Relaxed structures: P-42m AgIn5Se8(001) on Pm-3m BaSnO3(100)

2 cells of AgIn5Se8(001) on 4 of BaSnO3(100), with [100] along [011]; the film is strained by +0.4% and +0.4% in the plane and −0.3% along its normal. The learned potential PET-MAD placed the film on the substrate, for up to three pairs of terminations. DFT then relaxed up to 6 Å on each side of the interface, with the rest of the substrate held and the rest of the film rigid, and the same atoms of each slab alone.

The interface (4 Ag, 20 Ba, 20 In, 60 O, 32 Se and 20 Sn atoms), relaxed in r2SCAN+rVV10:
156
Lattice="4.1233 4.1233 0 -8.2465 8.2465 0 0 0 56" pbc="T T F"
O 2.059 2.06 6.933
O -2.065 6.183 6.933
O 2.059 6.183 6.933
O -2.065 10.307 6.933
Ba -4.122 4.122 7.057
Ba 0.001 4.122 7.057
Ba -8.245 8.245 7.057
Ba -4.122 8.245 7.057
O 0 2.06 8.993
Sn 2.06 2.059 8.972
O -2.061 4.122 8.994
O 2.062 4.122 8.994
O -4.123 6.183 8.993
Sn -2.063 6.183 8.972
O 0 6.183 8.993
Sn 2.061 6.183 8.972
O -6.184 8.245 8.994
O -2.061 8.245 8.994
O -4.123 10.306 8.993
Sn -2.063 10.306 8.972
O -2.063 2.062 11.043
O 2.061 2.062 11.043
O -6.186 6.185 11.043
O -2.063 6.185 11.043
Ba -0.003 4.12 11.072
Ba 4.121 4.12 11.072
Ba -4.126 8.244 11.072
Ba -0.002 8.244 11.072
Sn -2.062 2.062 13.106
O 0 2.062 13.106
Sn 2.062 2.062 13.106
O -2.062 4.123 13.106
O 2.062 4.123 13.106
Sn -6.185 6.185 13.106
O -4.123 6.185 13.106
Sn -2.062 6.185 13.106
O 0 6.185 13.106
O -6.185 8.246 13.106
O -2.062 8.246 13.106
O -4.123 10.308 13.106
Ba 0 0 15.168
O -2.062 2.062 15.168
O 2.062 2.062 15.168
Ba -4.123 4.123 15.168
Ba 0 4.123 15.168
O -6.185 6.185 15.168
O -2.062 6.185 15.168
Ba -4.123 8.246 15.168
Sn -2.062 2.062 17.23
O 0 2.062 17.23
Sn 2.062 2.062 17.23
O -2.062 4.123 17.23
O 2.062 4.123 17.23
Sn -6.185 6.185 17.23
O -4.123 6.185 17.23
Sn -2.062 6.185 17.23
O 0 6.185 17.23
O -6.185 8.246 17.23
O -2.062 8.246 17.23
O -4.123 10.308 17.23
Ba 0 0 19.291
O -2.062 2.062 19.291
O 2.062 2.062 19.291
Ba -4.123 4.123 19.291
Ba 0 4.123 19.291
O -6.185 6.185 19.291
O -2.062 6.185 19.291
Ba -4.123 8.246 19.291
Sn -2.06 2.063 21.344
O -0.003 2.067 21.35
Sn 2.061 2.063 21.348
O -2.056 4.122 21.35
O 2.058 4.127 21.349
Sn -2.06 6.188 21.348
O -2.055 8.246 21.349
O -6.189 8.252 21.35
Sn -6.183 6.188 21.35
O -4.119 6.182 21.353
O 0.005 6.183 21.358
O -4.127 10.317 21.362
O -2.048 2.06 23.421
O 2.02 2.091 23.413
Ba -4.129 4.143 23.447
Ba -0.001 4.128 23.397
O -6.177 6.189 23.399
O -2.035 6.163 23.409
Ba -8.238 8.238 23.446
Ba -4.12 8.253 23.441
Sn -2.067 2.072 25.442
Sn -6.181 6.201 25.446
O -4.124 6.186 25.429
Sn -2.095 6.235 25.443
O -6.2 8.248 25.352
O -2.041 8.258 25.353
Sn -6.144 10.284 25.445
O -4.113 10.315 25.416
O -2.012 4.129 25.465
O 2.011 4.119 25.473
O -0.007 6.112 25.546
O 0.003 2.136 25.603
Ag 0 4.098 26.971
Se -6.168 9.789 28.243
Se -2.054 9.796 28.228
Se -2.034 5.726 28.26
Se 2.02 5.739 28.268
In 0.02 2.245 29.592
In -4.14 6.352 29.606
In -4.104 10.48 29.591
In -0.013 6.387 29.681
Se -0.179 4.218 31.321
Se -3.928 4.254 31.343
Se -8.074 8.351 31.289
Se -4.289 8.353 31.299
In 2.064 4.171 32.639
In -2.059 8.294 32.639
Se -2.053 2.311 33.938
Se -2.061 6.029 33.938
Se -6.176 6.434 33.938
Se -6.184 10.152 33.938
In 0.003 2.109 35.618
In -4.121 6.232 35.618
In 0.003 6.231 35.611
In -4.12 10.354 35.611
Se 0.213 4.171 37.124
Se 3.932 4.168 37.124
Se -3.911 8.294 37.124
Se -0.192 8.291 37.124
Ag -2.051 4.173 38.493
Ag -6.174 8.296 38.493
Se 2.067 2.32 39.845
Se 2.06 6.028 39.844
Se -2.056 6.443 39.845
Se -2.063 10.152 39.844
In 0.003 2.106 41.35
In -4.12 6.229 41.35
In 0.002 6.23 41.359
In -4.121 10.353 41.359
Se -3.928 4.173 43.031
Se -0.19 4.165 43.032
Se -8.051 8.296 43.031
Se -4.313 8.288 43.032
In 2.064 4.171 44.34
In -2.059 8.294 44.34
Se -2.098 2.292 45.642
Se -2.02 6.045 45.637
Se -6.151 6.43 45.663
Se -6.217 10.157 45.664
In -0.063 2.199 47.333
In -4.059 6.135 47.327
In -4.121 10.352 47.291
In 0 6.225 47.391
Se 3.74 4.172 48.823
Se -3.735 8.281 48.822
Se -4.113 4.159 48.882
Se -0.007 4.172 48.89
Ag -6.183 8.286 49.023

The strained slab of P-42m AgIn5Se8(001) alone (4 Ag, 20 In and 32 Se atoms), relaxed in r2SCAN+rVV10:
56
Lattice="4.1233 4.1233 0 -8.2465 8.2465 0 0 0 34.56" pbc="T T F"
Ag -2.05 4.169 6.742
Se 2.079 2.098 6.881
Se 2.081 5.846 6.946
Se -6.182 6.25 6.878
Se -2.055 6.616 6.944
In 0.105 2.045 8.441
In -4.207 6.3 8.435
In -4.113 10.36 8.378
In 0.013 6.235 8.48
Se -0.188 4.139 10.105
Se -3.92 4.209 10.103
Se -8.054 8.256 10.131
Se -4.296 8.336 10.127
In 2.07 4.173 11.434
In -2.053 8.296 11.434
Se -2.047 2.313 12.734
Se -2.055 6.031 12.734
Se -6.171 6.436 12.734
Se -6.178 10.155 12.734
In 0.008 2.111 14.413
In -4.115 6.235 14.413
In 0.009 6.233 14.407
In -4.114 10.357 14.407
Se 0.218 4.173 15.919
Se 3.937 4.17 15.92
Se -3.905 8.297 15.919
Se -0.186 8.294 15.92
Ag -2.046 4.176 17.288
Ag -6.169 8.299 17.288
Se 2.073 2.322 18.64
Se 2.066 6.031 18.64
Se -2.05 6.445 18.64
Se -2.057 10.154 18.64
In 0.009 2.108 20.146
In -4.114 6.231 20.146
In 0.008 6.232 20.155
In -4.115 10.356 20.155
Se -3.922 4.175 21.827
Se -0.184 4.167 21.827
Se -8.046 8.298 21.827
Se -4.308 8.291 21.827
In 2.07 4.173 23.136
In -2.053 8.296 23.136
Se -2.093 2.295 24.438
Se -2.014 6.048 24.433
Se -6.145 6.433 24.459
Se -6.211 10.159 24.459
In -0.057 2.202 26.128
In -4.053 6.137 26.123
In -4.115 10.354 26.086
In 0.006 6.227 26.186
Se 3.746 4.174 27.619
Se -3.729 8.283 27.618
Se -4.107 4.161 27.678
Se -0.001 4.175 27.685
Ag -6.177 8.288 27.818

The interface (4 Ag, 20 Ba, 20 In, 60 O, 32 Se and 20 Sn atoms), relaxed in r2SCAN+rVV10:
156
Lattice="4.1233 4.1233 0 -8.2465 8.2465 0 0 0 56" pbc="T T F"
O -0.001 2.059 6.698
Sn 2.06 2.06 6.717
O -2.059 4.122 6.698
O 2.064 4.122 6.698
O -4.124 6.182 6.698
Sn -2.063 6.184 6.717
O -0.001 6.182 6.698
Sn 2.06 6.184 6.717
O -6.182 8.245 6.698
O -2.059 8.245 6.698
O -4.124 10.306 6.698
Sn -2.063 10.307 6.717
O 2.062 2.061 8.743
Ba -0.002 4.12 8.689
O -2.062 6.184 8.743
O 2.062 6.184 8.743
Ba -4.125 8.243 8.689
Ba -0.002 8.243 8.689
O -2.062 10.307 8.743
Ba -4.125 12.366 8.689
O 0.001 2.061 10.799
O -2.059 4.122 10.8
O 2.064 4.122 10.8
O -4.122 6.184 10.799
Sn -2.061 6.183 10.805
O 0.001 6.184 10.799
Sn 2.062 6.183 10.805
O -6.183 8.245 10.8
O -2.059 8.245 10.8
Sn -6.184 10.306 10.805
O -4.123 10.308 10.799
Sn -2.061 10.306 10.805
Ba 0 0 12.859
O -2.062 2.062 12.859
O 2.062 2.062 12.859
Ba -4.123 4.123 12.859
Ba 0 4.123 12.859
O -6.185 6.185 12.859
O -2.062 6.185 12.859
Ba -4.123 8.246 12.859
Sn -2.062 2.062 14.921
O 0 2.062 14.921
Sn 2.062 2.062 14.921
O -2.062 4.123 14.921
O 2.062 4.123 14.921
Sn -6.185 6.185 14.921
O -4.123 6.185 14.921
Sn -2.062 6.185 14.921
O 0 6.185 14.921
O -6.185 8.246 14.921
O -2.062 8.246 14.921
O -4.123 10.308 14.921
Ba 0 0 16.983
O -2.062 2.062 16.983
O 2.062 2.062 16.983
Ba -4.123 4.123 16.983
Ba 0 4.123 16.983
O -6.185 6.185 16.983
O -2.062 6.185 16.983
Ba -4.123 8.246 16.983
Sn -2.062 2.062 19.044
O 0 2.062 19.044
Sn 2.062 2.062 19.044
O -2.062 4.123 19.044
O 2.062 4.123 19.044
Sn -6.185 6.185 19.044
O -4.123 6.185 19.044
Sn -2.062 6.185 19.044
O 0 6.185 19.044
O -6.185 8.246 19.044
O -2.062 8.246 19.044
O -4.123 10.308 19.044
Ba 0.001 0.001 21.085
O -2.042 2.044 21.109
O 2.061 2.066 21.101
Ba -4.123 4.123 21.093
Ba 0.001 4.123 21.09
O -2.062 6.187 21.091
Ba -4.123 8.248 21.09
O -2.077 10.322 21.107
O -2.058 4.122 23.129
O -4.123 6.188 23.133
O 0.002 6.181 23.131
O -2.067 8.249 23.134
Sn -2.061 2.06 23.186
O 0.017 2.06 23.191
Sn 2.064 2.063 23.174
O 2.066 4.109 23.185
Sn -6.184 6.187 23.183
Sn -2.063 6.187 23.157
O -6.191 8.262 23.171
O -4.136 10.314 23.181
Ba -0.081 4.193 25.122
Ba -8.237 8.244 25.104
Ba -4.066 8.187 25.134
Ba -0.005 8.244 25.139
O -2.072 2.077 25.203
O -6.168 6.185 25.2
O -2.053 6.182 25.178
O -6.162 10.282 25.261
Ag 1.975 2.208 27.425
Se -2.246 4.327 28.355
Se 1.883 4.568 28.41
Se -6.367 8.077 28.427
Se -2.248 8.414 28.358
In 3.938 4.236 29.942
In -0.234 4.256 29.893
In -4.245 8.333 29.909
In -0.183 8.36 29.854
Se 0.019 2.201 31.565
Se -4.126 6.276 31.581
Se -0.368 6.322 31.568
Se -4.521 10.404 31.572
In 1.873 6.307 32.882
In -2.25 10.43 32.882
Se 1.871 4.042 34.182
Se -2.244 4.447 34.182
Se -2.252 8.165 34.182
Se -6.368 8.57 34.182
In -0.189 4.245 35.861
In 3.935 4.244 35.855
In -4.312 8.368 35.861
In -0.188 8.367 35.855
Se -0.383 2.181 37.368
Se -4.506 6.304 37.368
Se 0.021 6.307 37.367
Se -4.102 10.431 37.367
Ag 1.881 2.186 38.736
Ag -2.243 6.309 38.736
Se -2.254 4.041 40.088
Se 1.876 4.456 40.088
Se -6.378 8.165 40.088
Se -2.247 8.579 40.088
In -0.188 4.242 41.594
In 3.934 4.243 41.603
In -4.312 8.365 41.594
In -0.189 8.366 41.603
Se 0.004 2.186 43.275
Se -4.119 6.309 43.275
Se -0.381 6.301 43.275
Se -4.505 10.424 43.275
In 1.873 6.307 44.584
In -2.25 10.43 44.584
Se 1.912 4.058 45.881
Se -2.219 4.443 45.906
Se -2.285 8.17 45.907
Se -6.413 8.552 45.886
In -0.189 8.365 47.534
In -0.127 4.147 47.571
In 3.932 4.238 47.634
In -4.378 8.459 47.576
Se -0.181 2.172 49.126
Se -4.698 6.308 49.067
Se 0.197 6.294 49.066
Se -4.321 10.432 49.133
Ag -2.251 6.298 49.266
